Relaxed structures: amorphous La0.9Al0.1O1.5 on 4H-SiC

The learned potential PET-MAD made the insulator by melting and quenching. DFT then relaxed each cell, the stacks only partly.

A periodic stack with two interfaces, and hydrogen caps where the channel is cut (Al3C120H24La31O63Si120), relaxed in r2SCAN:
361
Lattice="9.2284 5.328 0 -9.2284 5.328 0 0 0 46.2035" pbc="T T T"
Si -4.575 2.73 0.013
Si -1.556 2.659 0.033
Si 9.178 5.34 0.074
Si -3.089 5.352 0.069
Si 1.515 2.658 0.401
C -0.021 7.105 0.533
C 3.078 1.796 0.616
C 4.6 4.447 0.617
C 7.657 4.435 0.636
C -7.709 4.452 0.615
C 1.519 4.469 0.555
C -3.108 7.142 0.57
C 3.067 7.151 0.585
C -3.077 1.792 0.658
C -0.025 1.793 0.707
C -1.547 4.449 0.657
C -4.633 4.489 0.661
Si -3.078 1.778 2.516
Si -4.62 4.445 2.521
Si -1.542 4.445 2.522
Si 4.62 4.439 2.493
Si 1.533 4.452 2.539
Si -6.14 7.102 2.542
Si -3.081 7.121 2.476
Si -0.01 7.106 2.461
Si 3.079 7.116 2.484
Si -1.547 9.756 2.5
Si 1.538 9.758 2.497
Si -0.011 1.774 2.583
C -1.538 0.888 3.142
C 1.538 0.888 3.142
C -6.152 3.552 3.142
C -3.076 3.552 3.142
C 0 3.552 3.142
C 3.076 3.552 3.142
C 6.152 3.552 3.142
C -4.614 6.216 3.142
C -1.538 6.216 3.142
C 1.538 6.216 3.142
C 4.614 6.216 3.142
C 0 8.88 3.142
Si -1.538 0.888 5.036
Si 1.538 0.888 5.036
Si -6.152 3.552 5.036
Si -3.076 3.552 5.036
Si 0 3.552 5.036
Si 3.076 3.552 5.036
Si 6.152 3.552 5.036
Si -4.614 6.216 5.036
Si -1.538 6.216 5.036
Si 1.538 6.216 5.036
Si 4.614 6.216 5.036
Si 0 8.88 5.036
C -3.076 1.776 5.666
C 0 1.776 5.666
C 3.076 1.776 5.666
C -7.69 4.44 5.666
C -4.614 4.44 5.666
C -1.538 4.44 5.666
C 1.538 4.44 5.666
C 4.614 4.44 5.666
C 7.69 4.44 5.666
C -3.076 7.104 5.666
C 0 7.104 5.666
C 3.076 7.104 5.666
Si -3.076 1.776 7.554
Si 0 1.776 7.554
Si 3.076 1.776 7.554
Si -7.69 4.44 7.554
Si -4.614 4.44 7.554
Si -1.538 4.44 7.554
Si 1.538 4.44 7.554
Si 4.614 4.44 7.554
Si 7.69 4.44 7.554
Si -3.076 7.104 7.554
Si 0 7.104 7.554
Si 3.076 7.104 7.554
C 0 0 8.178
C -4.614 2.664 8.178
C -1.538 2.664 8.178
C 1.538 2.664 8.178
C 4.614 2.664 8.178
C -6.152 5.328 8.178
C -3.076 5.328 8.178
C 0 5.328 8.178
C 3.076 5.328 8.178
C 6.152 5.328 8.178
C -1.538 7.992 8.178
C 1.538 7.992 8.178
Si 0 0 10.071
Si -4.614 2.664 10.071
Si -1.538 2.664 10.071
Si 1.538 2.664 10.071
Si 4.614 2.664 10.071
Si -6.152 5.328 10.071
Si -3.076 5.328 10.071
Si 0 5.328 10.071
Si 3.076 5.328 10.071
Si 6.152 5.328 10.071
Si -1.538 7.992 10.071
Si 1.538 7.992 10.071
C -3.076 1.776 10.702
C 0 1.776 10.702
C 3.076 1.776 10.702
C -7.69 4.44 10.702
C -4.614 4.44 10.702
C -1.538 4.44 10.702
C 1.538 4.44 10.702
C 4.614 4.44 10.702
C 7.69 4.44 10.702
C -3.076 7.104 10.702
C 0 7.104 10.702
C 3.076 7.104 10.702
H -3.076 1.776 11.772
H 0 1.776 11.772
H 3.076 1.776 11.772
H -7.69 4.44 11.772
H -4.614 4.44 11.772
H -1.538 4.44 11.772
H 1.538 4.44 11.772
H 4.614 4.44 11.772
H 7.69 4.44 11.772
H -3.076 7.104 11.772
H 0 7.104 11.772
H 3.076 7.104 11.772
H -3.076 1.776 15.632
H 0 1.776 15.632
H 3.076 1.776 15.632
H -7.69 4.44 15.632
H -4.614 4.44 15.632
H -1.538 4.44 15.632
H 1.538 4.44 15.632
H 4.614 4.44 15.632
H 7.69 4.44 15.632
H -3.076 7.104 15.632
H 0 7.104 15.632
H 3.076 7.104 15.632
C -3.076 1.776 16.702
C 0 1.776 16.702
C 3.076 1.776 16.702
C -7.69 4.44 16.702
C -4.614 4.44 16.702
C -1.538 4.44 16.702
C 1.538 4.44 16.702
C 4.614 4.44 16.702
C 7.69 4.44 16.702
C -3.076 7.104 16.702
C 0 7.104 16.702
C 3.076 7.104 16.702
Si 0 0 17.333
Si -4.614 2.664 17.333
Si -1.538 2.664 17.333
Si 1.538 2.664 17.333
Si 4.614 2.664 17.333
Si -6.152 5.328 17.333
Si -3.076 5.328 17.333
Si 0 5.328 17.333
Si 3.076 5.328 17.333
Si 6.152 5.328 17.333
Si -1.538 7.992 17.333
Si 1.538 7.992 17.333
C 0 0 19.227
C -4.614 2.664 19.227
C -1.538 2.664 19.227
C 1.538 2.664 19.227
C 4.614 2.664 19.227
C -6.152 5.328 19.227
C -3.076 5.328 19.227
C 0 5.328 19.227
C 3.076 5.328 19.227
C 6.152 5.328 19.227
C -1.538 7.992 19.227
C 1.538 7.992 19.227
Si -3.076 1.776 19.85
Si 0 1.776 19.85
Si 3.076 1.776 19.85
Si -7.69 4.44 19.85
Si -4.614 4.44 19.85
Si -1.538 4.44 19.85
Si 1.538 4.44 19.85
Si 4.614 4.44 19.85
Si 7.69 4.44 19.85
Si -3.076 7.104 19.85
Si 0 7.104 19.85
Si 3.076 7.104 19.85
C -3.076 1.776 21.738
C 0 1.776 21.738
C 3.076 1.776 21.738
C -7.69 4.44 21.738
C -4.614 4.44 21.738
C -1.538 4.44 21.738
C 1.538 4.44 21.738
C 4.614 4.44 21.738
C 7.69 4.44 21.738
C -3.076 7.104 21.738
C 0 7.104 21.738
C 3.076 7.104 21.738
Si -1.538 0.888 22.369
Si 1.538 0.888 22.369
Si -6.152 3.552 22.369
Si -3.076 3.552 22.369
Si 0 3.552 22.369
Si 3.076 3.552 22.369
Si 6.152 3.552 22.369
Si -4.614 6.216 22.369
Si -1.538 6.216 22.369
Si 1.538 6.216 22.369
Si 4.614 6.216 22.369
Si 0 8.88 22.369
C -1.538 0.888 24.262
C 1.538 0.888 24.262
C -6.152 3.552 24.262
C -3.076 3.552 24.262
C 0 3.552 24.262
C 3.076 3.552 24.262
C 6.152 3.552 24.262
C -4.614 6.216 24.262
C -1.538 6.216 24.262
C 1.538 6.216 24.262
C 4.614 6.216 24.262
C 0 8.88 24.262
Si -4.625 4.426 24.818
Si -1.524 4.426 24.848
Si -3.068 7.11 24.809
Si 0 1.767 24.943
Si 3.069 1.783 24.874
Si -7.691 4.44 24.922
Si 1.543 4.448 24.915
Si 4.61 4.441 24.915
Si 0.016 7.1 24.907
Si 3.078 7.09 24.911
Si 6.152 7.085 24.927
Si -1.525 9.762 24.928
C -4.612 4.401 26.7
C -6.137 7.11 26.724
C -3.033 7.075 26.683
C -7.654 4.429 26.822
C -1.523 4.397 26.798
C 1.541 4.441 26.797
C 4.63 4.408 26.806
C 0.036 7.07 26.785
C 3.092 7.07 26.785
C 6.154 7.058 26.834
C -1.5 9.724 26.836
C 0.012 1.764 26.874
Si -3.077 5.292 26.901
Si -4.572 7.935 27.326
Si 1.59 2.68 27.431
Si -6.101 5.361 27.364
Si -1.492 7.92 27.411
Si 4.601 7.966 27.416
Si -1.565 2.62 27.505
Si 6.178 5.25 27.483
Si 0.012 5.309 27.465
Si 3.087 5.302 27.486
Si 1.577 7.961 27.451
Si 0.045 10.621 27.514
O -5.795 5.463 28.929
O -4.3 7.728 28.901
O -4.696 2.808 29.024
O -1.561 7.675 29.017
O -1.67 2.708 29.142
O 1.739 2.768 29.05
O -0.172 5.249 29.091
O 6.23 5.157 29.116
O 3.071 5.265 29.12
O 1.599 7.922 29.071
O 0.085 10.603 29.167
La -2.648 5.622 30.136
La 3.769 3.223 30.511
La 0.187 1.966 30.583
La 5.66 6.864 30.578
La -6.337 4.229 30.658
La 1.269 6.211 30.7
La -1.2 9.165 30.74
O -6.784 6.634 31.343
O -3.763 3.901 31.526
O -3.314 7.496 31.547
O 0.975 8.354 31.58
O 7.627 5.956 31.74
O 4.155 5.381 31.765
O -1.118 5.969 31.822
O 0.488 2.749 32.795
Al -2.177 7.073 32.836
O -6.258 4.371 33.062
O 1.457 5.885 33.308
O -1.28 8.504 33.32
La -6.991 6.612 33.59
La -4.153 3.892 33.881
La -0.461 4.492 33.891
La 1.304 8.231 33.919
La 3.712 5.259 33.951
O -2.745 5.97 34.09
La 7.654 5.597 34.179
O -8.552 5.212 34.628
O 3.735 7.461 34.745
O -2.003 2.691 34.825
O 3.299 2.984 34.809
O 5.748 4.703 35.163
O -5.409 5.143 35.901
La -3.967 7.044 35.923
O 0.148 4.595 36.159
O 1.248 8.148 36.743
La 2.377 3.899 36.868
La -7.918 5.19 36.896
O 8.16 5.61 36.955
La -1.162 2.659 37.149
La 3.77 8.096 37.135
O 1.177 2.062 37.495
La 5.83 5.127 37.469
O -2.305 6.526 37.496
O 3.558 5.836 37.554
O 4.49 2.972 37.739
La -0.015 6.448 37.845
O -3.302 2.283 37.995
O 1.319 4.605 38.982
O -7.442 5.207 39.535
La -3.319 7.28 39.538
O 3.429 8.115 39.514
O 6.332 4.342 39.622
O -0.94 2.004 39.712
O -0.77 7.505 39.794
La -0.672 9.865 39.845
La 1.341 2.369 39.966
La 3.182 5.668 40.11
Al -6.018 4.375 40.24
O -4.459 5.232 40.214
La -3.03 2.833 40.47
O 3.451 3.691 41.353
O 5.063 6.503 41.553
O -2.96 7.329 41.921
O -6.126 4.14 41.993
O 1.669 5.936 41.989
O -0.778 9.386 42.011
O 1.299 1.883 42.196
O -2.115 4.424 42.215
La -0.62 7.008 42.482
La 6.006 4.221 42.76
La -4.419 5.81 42.877
La -8.103 5.078 43.091
La 2.077 3.841 43.16
La 3.398 7.332 43.165
Al -1.7 4.229 43.88
O 4.454 2.709 44.422
O -0.19 5.143 44.446
O -1.613 8.019 44.448
O 1.465 8.103 44.455
O -1.448 2.715 44.626
O -4.463 2.91 44.623
O -2.944 5.263 44.633
O 3.08 5.394 44.576
O 6.04 5.41 44.592
O -6.168 5.465 44.567
O -0.168 0.239 44.716
Si 4.591 2.71 46.066
Si -0.063 5.331 46.126
Si -1.569 8.02 46.069
Si 1.504 8.026 46.096
Si -6.175 5.34 46.183
Si 3.116 5.378 46.198
Si 6.136 5.359 46.187

A periodic stack with two interfaces, and hydrogen caps where the channel is cut (Al3C120H24La31O63Si120), relaxed in r2SCAN:
361
Lattice="9.2284 5.328 0 -9.2284 5.328 0 0 0 45.9339" pbc="T T T"
Si -0.043 0.035 -0.002
Si 1.495 2.629 0.042
Si -1.521 2.712 0.003
Si -3.085 5.367 0.061
Si 0.014 5.324 0.496
C -3.072 1.798 0.567
C 3.058 1.77 0.622
C 7.665 4.439 0.587
C -4.632 4.465 0.609
C 4.608 4.453 0.574
C -3.086 7.134 0.638
C 0.006 7.115 0.632
C 3.081 7.096 0.59
C 1.507 9.748 0.568
C -0.033 1.784 0.68
C 1.554 4.428 0.658
C -1.549 4.462 0.706
Si -0.008 1.768 2.528
Si -4.625 4.447 2.495
Si 4.619 4.448 2.474
Si 7.676 4.441 2.483
Si -6.153 7.094 2.498
Si -3.085 7.117 2.509
Si 3.084 7.104 2.483
Si 6.154 7.099 2.474
Si 1.538 9.763 2.477
Si -1.548 4.436 2.59
Si 1.554 4.432 2.568
Si 0.002 7.119 2.561
C -1.538 0.888 3.142
C 1.538 0.888 3.142
C -6.152 3.552 3.142
C -3.076 3.552 3.142
C 0 3.552 3.142
C 3.076 3.552 3.142
C 6.152 3.552 3.142
C -4.614 6.216 3.142
C -1.538 6.216 3.142
C 1.538 6.216 3.142
C 4.614 6.216 3.142
C 0 8.88 3.142
Si -1.538 0.888 5.036
Si 1.538 0.888 5.036
Si -6.152 3.552 5.036
Si -3.076 3.552 5.036
Si 0 3.552 5.036
Si 3.076 3.552 5.036
Si 6.152 3.552 5.036
Si -4.614 6.216 5.036
Si -1.538 6.216 5.036
Si 1.538 6.216 5.036
Si 4.614 6.216 5.036
Si 0 8.88 5.036
C -3.076 1.776 5.666
C 0 1.776 5.666
C 3.076 1.776 5.666
C -7.69 4.44 5.666
C -4.614 4.44 5.666
C -1.538 4.44 5.666
C 1.538 4.44 5.666
C 4.614 4.44 5.666
C 7.69 4.44 5.666
C -3.076 7.104 5.666
C 0 7.104 5.666
C 3.076 7.104 5.666
Si -3.076 1.776 7.554
Si 0 1.776 7.554
Si 3.076 1.776 7.554
Si -7.69 4.44 7.554
Si -4.614 4.44 7.554
Si -1.538 4.44 7.554
Si 1.538 4.44 7.554
Si 4.614 4.44 7.554
Si 7.69 4.44 7.554
Si -3.076 7.104 7.554
Si 0 7.104 7.554
Si 3.076 7.104 7.554
C 0 0 8.178
C -4.614 2.664 8.178
C -1.538 2.664 8.178
C 1.538 2.664 8.178
C 4.614 2.664 8.178
C -6.152 5.328 8.178
C -3.076 5.328 8.178
C 0 5.328 8.178
C 3.076 5.328 8.178
C 6.152 5.328 8.178
C -1.538 7.992 8.178
C 1.538 7.992 8.178
Si 0 0 10.071
Si -4.614 2.664 10.071
Si -1.538 2.664 10.071
Si 1.538 2.664 10.071
Si 4.614 2.664 10.071
Si -6.152 5.328 10.071
Si -3.076 5.328 10.071
Si 0 5.328 10.071
Si 3.076 5.328 10.071
Si 6.152 5.328 10.071
Si -1.538 7.992 10.071
Si 1.538 7.992 10.071
C -3.076 1.776 10.702
C 0 1.776 10.702
C 3.076 1.776 10.702
C -7.69 4.44 10.702
C -4.614 4.44 10.702
C -1.538 4.44 10.702
C 1.538 4.44 10.702
C 4.614 4.44 10.702
C 7.69 4.44 10.702
C -3.076 7.104 10.702
C 0 7.104 10.702
C 3.076 7.104 10.702
H -3.076 1.776 11.772
H 0 1.776 11.772
H 3.076 1.776 11.772
H -7.69 4.44 11.772
H -4.614 4.44 11.772
H -1.538 4.44 11.772
H 1.538 4.44 11.772
H 4.614 4.44 11.772
H 7.69 4.44 11.772
H -3.076 7.104 11.772
H 0 7.104 11.772
H 3.076 7.104 11.772
H -3.076 1.776 15.632
H 0 1.776 15.632
H 3.076 1.776 15.632
H -7.69 4.44 15.632
H -4.614 4.44 15.632
H -1.538 4.44 15.632
H 1.538 4.44 15.632
H 4.614 4.44 15.632
H 7.69 4.44 15.632
H -3.076 7.104 15.632
H 0 7.104 15.632
H 3.076 7.104 15.632
C -3.076 1.776 16.702
C 0 1.776 16.702
C 3.076 1.776 16.702
C -7.69 4.44 16.702
C -4.614 4.44 16.702
C -1.538 4.44 16.702
C 1.538 4.44 16.702
C 4.614 4.44 16.702
C 7.69 4.44 16.702
C -3.076 7.104 16.702
C 0 7.104 16.702
C 3.076 7.104 16.702
Si 0 0 17.333
Si -4.614 2.664 17.333
Si -1.538 2.664 17.333
Si 1.538 2.664 17.333
Si 4.614 2.664 17.333
Si -6.152 5.328 17.333
Si -3.076 5.328 17.333
Si 0 5.328 17.333
Si 3.076 5.328 17.333
Si 6.152 5.328 17.333
Si -1.538 7.992 17.333
Si 1.538 7.992 17.333
C 0 0 19.227
C -4.614 2.664 19.227
C -1.538 2.664 19.227
C 1.538 2.664 19.227
C 4.614 2.664 19.227
C -6.152 5.328 19.227
C -3.076 5.328 19.227
C 0 5.328 19.227
C 3.076 5.328 19.227
C 6.152 5.328 19.227
C -1.538 7.992 19.227
C 1.538 7.992 19.227
Si -3.076 1.776 19.85
Si 0 1.776 19.85
Si 3.076 1.776 19.85
Si -7.69 4.44 19.85
Si -4.614 4.44 19.85
Si -1.538 4.44 19.85
Si 1.538 4.44 19.85
Si 4.614 4.44 19.85
Si 7.69 4.44 19.85
Si -3.076 7.104 19.85
Si 0 7.104 19.85
Si 3.076 7.104 19.85
C -3.076 1.776 21.738
C 0 1.776 21.738
C 3.076 1.776 21.738
C -7.69 4.44 21.738
C -4.614 4.44 21.738
C -1.538 4.44 21.738
C 1.538 4.44 21.738
C 4.614 4.44 21.738
C 7.69 4.44 21.738
C -3.076 7.104 21.738
C 0 7.104 21.738
C 3.076 7.104 21.738
Si -1.538 0.888 22.369
Si 1.538 0.888 22.369
Si -6.152 3.552 22.369
Si -3.076 3.552 22.369
Si 0 3.552 22.369
Si 3.076 3.552 22.369
Si 6.152 3.552 22.369
Si -4.614 6.216 22.369
Si -1.538 6.216 22.369
Si 1.538 6.216 22.369
Si 4.614 6.216 22.369
Si 0 8.88 22.369
C -1.538 0.888 24.262
C 1.538 0.888 24.262
C -6.152 3.552 24.262
C -3.076 3.552 24.262
C 0 3.552 24.262
C 3.076 3.552 24.262
C 6.152 3.552 24.262
C -4.614 6.216 24.262
C -1.538 6.216 24.262
C 1.538 6.216 24.262
C 4.614 6.216 24.262
C 0 8.88 24.262
Si -1.532 9.756 24.836
Si -3.073 1.789 24.855
Si 0.002 1.778 24.896
Si -7.691 4.44 24.919
Si -4.611 4.443 24.907
Si -1.527 4.436 24.901
Si 1.544 4.434 24.906
Si 4.609 4.429 24.853
Si -6.145 7.096 24.892
Si -3.078 7.098 24.898
Si -0.001 7.095 24.925
Si 3.067 7.109 24.924
C -1.543 9.737 26.733
C -3.066 1.79 26.777
C -0.013 1.763 26.761
C -4.581 4.446 26.79
C -1.505 4.417 26.77
C 1.585 4.4 26.791
C 4.622 4.417 26.791
C -6.132 7.086 26.754
C -3.074 7.104 26.768
C 0.001 7.08 26.832
C 3.075 7.107 26.825
C 1.521 9.763 26.816
Si 6.163 5.335 26.987
Si 1.546 2.589 27.394
Si -4.605 2.687 27.441
Si -6.139 5.32 27.397
Si -3.008 5.334 27.402
Si 0.049 5.263 27.421
Si 3.096 5.324 27.436
Si 9.181 5.332 27.408
Si -4.614 7.941 27.446
Si -1.551 7.968 27.428
Si -1.509 2.664 27.459
Si 1.519 7.992 27.506
O 1.548 2.383 29
O 0.186 5.137 29.044
O -6.12 5.344 29.02
O 8.902 5.28 28.996
O -2.823 5.471 29.008
O -4.526 2.71 29.05
O -1.578 2.654 29.051
O 4.61 2.674 29.086
O 3.254 5.269 29.07
O 1.5 7.984 29.145
O -1.61 8.076 29.061
La 5.978 4.073 30.371
La -7.97 5.552 30.525
La -0.887 6.368 30.521
La 3.221 7.236 30.519
La 2.096 3.789 30.642
La -4.42 5.63 30.599
Al -1.637 2.645 30.773
O 0.037 2.514 31.445
O 6.665 6.558 31.396
O -6.023 4.006 31.508
O -2.194 4.238 31.502
O -3.052 7.454 31.598
O 1.328 5.971 31.711
O 2.867 1.702 31.857
O 4.3 4.654 31.984
O -8.512 5.095 32.932
La 4.399 2.627 33.487
La 5.957 6.092 33.497
La 0.588 1.924 33.589
La -6.429 4.406 33.66
La -2.24 4.59 33.76
La 1.909 5.824 33.933
O -4.35 5.491 33.974
O 2.211 3.645 34.184
O 3.944 7.284 34.157
O 6.089 4.016 34.32
O -1.643 2.428 34.502
O -0.356 5.719 34.456
O -7.047 6.288 35.319
Al 3.811 7.471 35.956
O 2.709 8.856 36.032
Al -0.589 5.887 36.221
O -2.355 5.809 36.407
O -4.739 7.781 36.364
La -2.508 8.516 36.401
La -4.67 5.399 36.507
O 3.017 6.024 36.565
La 0.773 10.172 36.579
La 2.22 3.16 36.673
O 7.739 5.266 36.659
O -0.198 7.566 36.671
O -4.016 2.836 36.757
La -1.719 2.284 37.044
O 0.303 4.589 37.001
O 0.548 1.644 37.779
La 1.574 7.105 38.381
O -4.587 5.29 38.824
O 1.174 9.478 38.767
O -1.911 3.804 39.038
O 6.404 6.321 39.019
O -2.648 8.582 38.958
O 2.621 3.284 39.067
La 4.541 4.624 39.389
La -2.307 6.225 39.441
La 8.233 4.998 39.533
La -4.082 2.94 39.557
O -0.021 6.098 39.575
La 0.32 3.71 39.704
O 3.432 6.641 39.839
La -6.628 6.023 39.896
O 0.528 1.227 41.018
O -6.263 4.029 41.461
O -5.252 6.877 41.538
O 4.497 4.602 41.681
O -3.479 2.58 41.774
O -2.295 6.155 41.792
O -1.232 9.75 41.755
O 0.57 4.255 41.947
La 3.793 6.73 42.571
La -1.538 1.442 42.718
La 2.645 3.166 42.702
La -4.459 4.925 42.741
La -3.017 8.488 42.658
La 1.051 9.585 42.811
La -0.743 5.461 43.289
O 2.943 5.232 44.239
O -6.287 5.293 44.232
O 6.17 5.382 44.163
O 1.497 7.784 44.212
O -0.13 0.182 44.313
O -4.681 2.783 44.266
O -1.421 3.014 44.34
O -1.41 7.847 44.28
O -4.653 7.958 44.276
O 1.377 2.673 44.391
O -2.889 5.374 44.394
Si 6.143 5.347 45.81
Si 1.559 7.952 45.848
Si -4.619 2.697 45.881
Si 4.588 2.665 45.903
Si -6.195 5.333 45.865
Si 3.072 5.323 45.863
Si -1.547 7.99 45.899
